Relaxed crystal structures

Sr2Hf3O8 (C2/m), relaxed in r2SCAN+rVV10:
{"group": "C2/m", "cell": {"a": 11.797, "b": 6.5, "c": 5.438, "beta": 110.76}, "sites": [["Sr", "4i", 0.2798, 0, 0.841], ["Hf", "2a", 0, 0, 0], ["Hf", "4h", 0, 0.2629, 0.5], ["O", "4i", 0.0967, 0, 0.4077], ["O", "4i", 0.3959, 0, 0.5431], ["O", "8j", 0.1031, 0.2171, 0.8917]]}

Hf2MoO6 (P-1), relaxed in r2SCAN+rVV10:
{"group": "P-1", "cell": {"a": 3.304, "b": 4.029, "c": 7.879, "alpha": 75.45, "beta": 78.56, "gamma": 89.89}, "sites": [["Hf", "2i", 0.3239, 0.3285, 0.3439], ["Mo", "1a", 0, 0, 0], ["O", "2i", 0.1147, 0.7948, 0.7893], ["O", "2i", 0.2672, 0.7568, 0.4627], ["O", "2i", 0.43, 0.7307, 0.1152]]}

Hf2MoO6 (P21/c), relaxed in r2SCAN+rVV10:
{"group": "P2_1/c", "cell": {"a": 18.432, "b": 4.839, "c": 5.736, "beta": 122.82}, "sites": [["Mo", "4e", 0.0702, -0.0092, 0.0223], ["Hf", "4e", 0.2404, 0.002, 0.0124], ["Hf", "4e", 0.4133, -0.0011, 0.0035], ["O", "4e", 0.0342, 0.2267, 0.2313], ["O", "4e", 0.1888, 0.1866, 0.2181], ["O", "4e", 0.121, 0.7899, 0.8223], ["O", "4e", 0.3609, 0.1908, 0.2052], ["O", "4e", 0.2929, 0.8086, 0.8114], ["O", "4e", 0.5339, 0.192, 0.1965]]}

Hf2MoO6 (P21/c), no spin, relaxed in r2SCAN+rVV10:
{"group": "P2_1/n", "cell": {"a": 18.365, "b": 4.856, "c": 5.699, "beta": 122.15}, "sites": [["Mo", "4e", 0.0673, 0.0126, 0.0085], ["Hf", "4e", 0.2479, 0.0317, 0.0162], ["Hf", "4e", 0.4094, 0.0254, -0.0434], ["O", "4e", 0.0356, 0.2272, 0.2278], ["O", "4e", 0.1903, 0.2239, 0.1969], ["O", "4e", 0.1317, 0.8267, 0.8303], ["O", "4e", 0.3704, 0.2275, 0.1973], ["O", "4e", 0.2939, 0.8385, 0.7875], ["O", "4e", 0.5311, 0.2068, 0.2058]]}

HfMoO4 (Cmmm), relaxed in r2SCAN+rVV10:
{"group": "Cmmm", "cell": {"a": 6.682, "b": 6.692, "c": 3.208}, "sites": [["Hf", "2a", 0, 0, 0], ["Mo", "2c", 0.5, 0, 0.5], ["O", "4h", 0.1981, 0, 0.5], ["O", "4i", 0, 0.312, 0]]}

HfMoO4 (P21/c), relaxed in r2SCAN+rVV10:
{"group": "P2_1/c", "cell": {"a": 12.001, "b": 4.848, "c": 5.707, "beta": 122.38}, "sites": [["Mo", "4e", 0.1074, 0.9904, 0.0207], ["Hf", "4e", 0.368, 0.0028, 0.0069], ["O", "4e", 0.0524, 0.2255, 0.2313], ["O", "4e", 0.289, 0.185, 0.2152], ["O", "4e", 0.1851, 0.7915, 0.8183], ["O", "4e", 0.5523, 0.1884, 0.1984]]}
